Relaxed point defects in Zr4Co2Mn3Fe3 (R-3m)

Each is one defect in a periodic cell, named by the atoms that it adds and removes. Nearby atoms may have rearranged, and its site needn't be the most stable one. Unless it was free, the lattice is the bulk crystal's, which may come from another functional.

One Zr vacancy (Co8Fe12Mn12Zr15, net moment 59.3 μB), relaxed in r2SCAN:
47
Lattice="-5.1096 -2.95 8.0909 0 5.9 8.0909 -5.1096 2.95 -8.0909" pbc="T T T"
Zr -5.11 2.95 -6.556
Fe -5.11 1.48 -4.048
Fe -6.383 3.685 -4.048
Fe -3.836 3.685 -4.048
Zr -7.668 1.473 -2.524
Zr -2.551 1.473 -2.524
Zr -5.11 5.904 -2.524
Co -5.11 2.95 -2.081
Mn -6.398 2.206 -0.078
Mn -3.821 2.206 -0.078
Mn -5.11 4.438 -0.078
Mn -7.66 0.001 0.005
Mn -2.56 0.001 0.005
Mn -8.938 2.216 0.005
Mn -1.281 2.216 0.005
Mn -6.388 6.633 0.005
Mn -3.831 6.633 0.005
Zr -5.11 0.242 1.623
Zr -7.455 4.304 1.623
Zr -2.765 4.304 1.623
Co -7.694 1.458 2.067
Co -2.525 1.458 2.067
Co -5.11 5.935 2.067
Fe -5.11 -1.468 4.037
Fe -8.936 5.159 4.037
Fe -1.283 5.159 4.037
Fe -6.407 0.732 4.056
Fe -3.812 0.732 4.056
Fe -7.679 2.936 4.056
Fe -2.54 2.936 4.056
Fe -6.382 5.183 4.056
Fe -3.837 5.183 4.056
Zr -5.11 2.95 5.337
Co -5.11 -0.007 6.023
Co -7.671 4.429 6.023
Co -2.549 4.429 6.023
Zr -7.65 1.483 6.564
Zr -2.569 1.483 6.564
Zr -5.11 5.883 6.564
Mn -5.11 1.477 8.088
Mn -6.385 3.686 8.088
Mn -3.834 3.686 8.088
Co -5.11 2.95 10.161
Zr -5.11 0.028 10.613
Zr -7.64 4.411 10.613
Zr -2.579 4.411 10.613
Zr -5.11 2.95 14.661

One Mn vacancy (Co8Fe12Mn11Zr16, net moment 56.5 μB), relaxed in r2SCAN:
47
Lattice="-5.1096 -2.95 8.0909 0 5.9 8.0909 -5.1096 2.95 -8.0909" pbc="T T T"
Zr -5.172 2.943 -6.539
Fe -5.11 1.475 -4.045
Fe -6.394 3.672 -4.041
Fe -3.846 3.698 -4.031
Zr -7.664 1.427 -2.553
Zr -2.555 1.511 -2.521
Zr -5.134 5.903 -2.526
Co -5.118 2.943 -2.046
Mn -2.555 0 0
Mn -8.941 2.13 0.012
Mn -6.388 2.13 0.012
Mn -3.833 2.213 0.008
Mn -1.276 2.213 0.008
Mn -5.11 4.425 0
Zr -7.664 4.4 1.521
Zr -2.555 4.468 1.534
Zr -5.047 -0.007 1.552
Co -5.102 5.907 2.046
Co -7.664 1.417 2.113
Co -2.555 1.474 2.054
Zr -5.085 2.947 2.526
Fe -5.11 -1.475 4.045
Fe -3.825 0.722 4.05
Fe -7.664 2.95 4.045
Fe -2.555 2.95 4.045
Fe -6.373 5.152 4.031
Fe -3.825 5.178 4.041
Fe -6.373 0.748 4.06
Zr -5.085 2.953 5.565
Co -5.102 -0.007 6.045
Co -2.555 4.426 6.037
Co -7.664 4.483 5.978
Zr -5.047 5.907 6.539
Zr -2.555 1.432 6.557
Zr -7.664 1.5 6.57
Mn -5.11 1.475 8.091
Mn -3.833 3.687 8.083
Mn -1.276 3.687 8.083
Mn -8.941 3.77 8.079
Mn -6.388 3.77 8.079
Co -5.118 2.957 10.137
Zr -5.134 -0.003 10.617
Zr -2.555 4.389 10.612
Zr -7.664 4.473 10.644
Fe -6.394 2.228 12.132
Fe -3.846 2.202 12.122
Zr -5.172 2.957 14.63

One Fe vacancy (Co8Fe11Mn12Zr16, net moment 53.7 μB), relaxed in r2SCAN:
47
Lattice="-5.1096 -2.95 8.0909 0 5.9 8.0909 -5.1096 2.95 -8.0909" pbc="T T T"
Zr -5.1 2.952 -6.565
Fe -5.11 1.475 -4.045
Fe -3.835 3.687 -4.043
Zr -7.664 1.492 -2.528
Zr -2.555 1.467 -2.519
Zr -5.099 5.905 -2.513
Co -5.11 2.949 -2.066
Mn -7.664 0 0
Mn -2.555 0 0
Mn -6.389 2.217 -0.006
Mn -3.833 2.213 0
Mn -1.277 2.213 0
Mn -5.11 4.425 0
Mn -3.83 6.633 0.006
Zr -5.119 0.002 1.526
Zr -7.664 4.428 1.521
Zr -2.555 4.399 1.53
Co -2.555 1.454 2.04
Co -7.664 1.474 2.053
Co -5.109 5.901 2.066
Zr -5.12 2.945 2.513
Fe -5.11 -1.475 4.045
Fe -6.384 0.737 4.048
Fe -3.819 0.756 4.016
Fe -1.291 0.756 4.016
Fe -7.664 2.95 4.045
Fe -6.384 5.163 4.043
Fe -3.819 5.144 4.074
Fe -1.291 5.144 4.074
Zr -5.12 2.955 5.578
Co -5.109 -0.001 6.025
Co -7.664 4.426 6.038
Co -2.555 4.446 6.051
Zr -7.664 1.472 6.57
Zr -2.555 1.501 6.561
Zr -5.119 5.898 6.565
Mn -3.83 -0.733 8.085
Mn -5.11 1.475 8.091
Mn -6.389 3.683 8.097
Mn -3.833 3.687 8.091
Mn -1.277 3.687 8.091
Co -5.11 2.951 10.156
Zr -5.099 -0.005 10.604
Zr -7.664 4.408 10.619
Zr -2.555 4.433 10.61
Fe -3.835 2.213 12.134
Zr -5.1 2.948 14.656

One Co vacancy (Co7Fe12Mn12Zr16, net moment 56.5 μB), relaxed in r2SCAN:
47
Lattice="-5.1096 -2.95 8.0909 0 5.9 8.0909 -5.1096 2.95 -8.0909" pbc="T T T"
Zr -5.11 2.95 -6.506
Fe -5.11 1.506 -3.97
Fe -6.36 3.672 -3.97
Fe -3.859 3.672 -3.97
Zr -7.691 1.46 -2.497
Zr -2.529 1.46 -2.497
Zr -5.11 5.93 -2.497
Mn -7.662 -0.002 0.017
Mn -2.557 -0.002 0.017
Mn -8.942 2.216 0.017
Mn -1.277 2.216 0.017
Mn -6.39 6.637 0.017
Mn -3.829 6.637 0.017
Mn -6.407 2.201 0.055
Mn -3.812 2.201 0.055
Mn -5.11 4.448 0.055
Zr -5.11 -0.018 1.544
Zr -7.68 4.434 1.544
Zr -2.539 4.434 1.544
Co -7.67 1.472 2.085
Co -2.549 1.472 2.085
Co -5.11 5.906 2.085
Zr -5.11 2.95 2.532
Fe -5.11 -1.475 4.074
Fe -6.394 0.733 4.054
Fe -3.825 0.733 4.054
Fe -7.672 2.946 4.054
Fe -2.547 2.946 4.054
Fe -8.942 5.163 4.074
Fe -6.387 5.171 4.054
Fe -3.832 5.171 4.054
Fe -1.277 5.163 4.074
Zr -5.11 2.95 5.555
Co -5.11 -0.001 6.055
Co -7.665 4.426 6.055
Co -2.554 4.426 6.055
Zr -7.601 1.512 6.569
Zr -2.618 1.512 6.569
Zr -5.11 5.827 6.569
Mn -5.11 1.477 8.097
Mn -6.385 3.686 8.097
Mn -3.834 3.686 8.097
Co -5.11 2.95 10.162
Zr -5.11 0.005 10.646
Zr -7.66 4.423 10.646
Zr -2.559 4.423 10.646
Zr -5.11 2.95 14.69
